Relaxed structures: P-6m2 MoP(0001) on P21/c MoO2(100)

6 cells of MoP(0001) on 2 of MoO2(100), with [10-10] along [001]; the film is strained by +0.8% and +0.4% in the plane and −0.2% along its normal. The learned potential PET-MAD placed the film on the substrate, for up to three pairs of terminations. DFT then relaxed up to 6 Å on each side of the interface, with the rest of the substrate held and the rest of the film rigid, and the same atoms of each slab alone.

The interface (48 Mo, 48 O and 24 P atoms), relaxed in r2SCAN+rVV10:
120
Lattice="0 5.6361 0 -9.7303 0 0 0 0 40.32" pbc="T T F"
O -8.62 2.232 7.156
O -3.755 2.232 7.156
O -8.404 5.053 7.157
O -3.539 5.053 7.157
Mo -9.567 0.651 7.902
Mo -4.702 0.651 7.902
Mo -7.455 3.469 7.901
Mo -2.59 3.469 7.901
O -6.206 1.947 8.368
O -1.341 1.947 8.368
O -5.956 4.765 8.365
O -1.091 4.765 8.365
O -8.655 1.069 9.518
O -3.79 1.069 9.518
O -8.372 3.888 9.514
O -3.507 3.888 9.514
Mo -7.222 2.322 10.076
Mo -2.357 2.322 10.076
Mo -4.939 5.139 10.073
Mo -0.074 5.139 10.073
O -6.324 0.657 10.833
O -1.459 0.657 10.833
O -5.836 3.472 10.832
O -0.971 3.472 10.832
O -8.256 2.28 11.864
O -3.39 2.28 11.864
O -8.771 5.097 11.865
O -3.906 5.097 11.865
Mo -7.336 0.596 12.658
Mo -2.471 0.596 12.658
Mo -9.692 3.414 12.658
Mo -4.827 3.414 12.658
O -5.931 1.85 13.223
O -1.065 1.85 13.223
O -6.232 4.668 13.223
O -1.367 4.668 13.223
O -8.363 1.037 14.295
O -3.498 1.037 14.295
O -8.665 3.855 14.295
O -3.8 3.855 14.295
Mo -4.903 2.291 14.86
Mo -0.038 2.291 14.86
Mo -7.26 5.109 14.86
Mo -2.395 5.109 14.86
O -5.842 0.616 15.627
O -0.951 0.605 15.64
O -6.347 3.423 15.64
O -1.456 3.433 15.627
O -8.751 2.239 16.646
O -8.277 5.057 16.646
O -3.9 2.252 16.675
O -3.397 5.072 16.676
Mo -9.67 0.538 17.448
Mo -4.86 0.578 17.426
Mo -7.358 3.356 17.448
Mo -2.438 3.396 17.426
O -1.296 1.854 17.966
O -6.002 4.672 17.966
O -6.278 1.849 18.055
O -1.02 4.666 18.054
O -3.791 0.975 19.045
O -3.507 3.793 19.046
O -8.627 0.929 19.074
O -8.401 3.747 19.074
Mo -2.441 2.177 19.582
Mo -4.856 4.995 19.582
Mo -7.319 2.187 19.811
Mo -9.71 5.005 19.809
O -1.367 0.661 20.238
O -5.931 3.479 20.239
O -6.207 0.592 20.521
O -1.09 3.41 20.518
Mo -7.678 0.57 22.088
Mo -4.74 0.604 22.116
Mo -9.351 3.383 22.089
Mo -2.554 3.418 22.117
Mo -1.21 0.491 22.183
Mo -6.085 3.307 22.182
P -7.724 2.396 23.625
P -4.38 2.451 23.574
P -9.302 5.212 23.623
P -2.916 5.268 23.572
P -1.179 2.374 23.664
P -6.117 5.193 23.662
Mo -7.714 0.532 25.25
Mo -4.476 0.56 25.236
Mo -2.82 3.379 25.237
Mo -1.226 0.532 25.261
Mo -9.313 3.35 25.25
Mo -6.07 3.351 25.261
P -7.698 2.414 26.831
P -4.449 2.422 26.818
P -1.217 2.413 26.825
P -9.328 5.232 26.831
P -6.079 5.232 26.824
P -2.847 5.24 26.818
Mo -7.702 0.539 28.408
Mo -4.459 0.539 28.408
Mo -1.216 0.539 28.408
Mo -9.324 3.357 28.408
Mo -6.081 3.357 28.408
Mo -2.837 3.357 28.408
P -7.703 2.416 29.996
P -4.46 2.416 29.996
P -1.216 2.416 29.996
P -9.325 5.234 29.996
P -6.082 5.234 29.996
P -2.838 5.234 29.996
Mo -7.703 0.536 31.582
Mo -4.459 0.536 31.582
Mo -1.216 0.536 31.582
Mo -9.325 3.354 31.582
Mo -6.081 3.354 31.582
Mo -2.838 3.354 31.582
P -7.701 2.414 33.16
P -4.458 2.414 33.16
P -1.215 2.414 33.16
P -9.323 5.232 33.16
P -6.08 5.232 33.16
P -2.836 5.232 33.16

The strained slab of P-6m2 MoP(0001) alone (24 Mo and 24 P atoms), relaxed in r2SCAN+rVV10:
48
Lattice="0 5.6361 0 -9.7303 0 0 0 0 25.6" pbc="T T F"
Mo -7.702 0.48 7.335
Mo -4.459 0.481 7.335
Mo -1.215 0.481 7.335
Mo -9.324 3.297 7.335
Mo -6.081 3.297 7.335
Mo -2.837 3.297 7.335
P -7.702 2.354 8.718
P -4.459 2.354 8.718
P -1.215 2.354 8.718
P -9.324 5.172 8.717
P -6.08 5.172 8.717
P -2.837 5.172 8.717
Mo -7.702 0.482 10.392
Mo -4.459 0.482 10.392
Mo -1.215 0.482 10.392
Mo -9.324 3.301 10.392
Mo -6.08 3.301 10.392
Mo -2.837 3.301 10.392
P -7.702 2.36 11.96
P -4.459 2.36 11.959
P -1.215 2.36 11.959
P -9.324 5.178 11.96
P -6.08 5.178 11.959
P -2.837 5.178 11.959
Mo -7.702 0.483 13.555
Mo -4.459 0.483 13.555
Mo -1.215 0.483 13.555
Mo -9.324 3.301 13.555
Mo -6.081 3.301 13.555
Mo -2.837 3.301 13.555
P -7.703 2.359 15.143
P -4.46 2.359 15.143
P -1.216 2.359 15.143
P -9.325 5.177 15.143
P -6.081 5.177 15.143
P -2.838 5.177 15.143
Mo -7.703 0.479 16.729
Mo -4.459 0.479 16.729
Mo -1.216 0.479 16.729
Mo -9.324 3.297 16.729
Mo -6.081 3.297 16.729
Mo -2.837 3.297 16.729
P -7.701 2.357 18.306
P -4.458 2.357 18.306
P -1.214 2.357 18.306
P -9.323 5.175 18.306
P -6.08 5.175 18.306
P -2.836 5.175 18.306
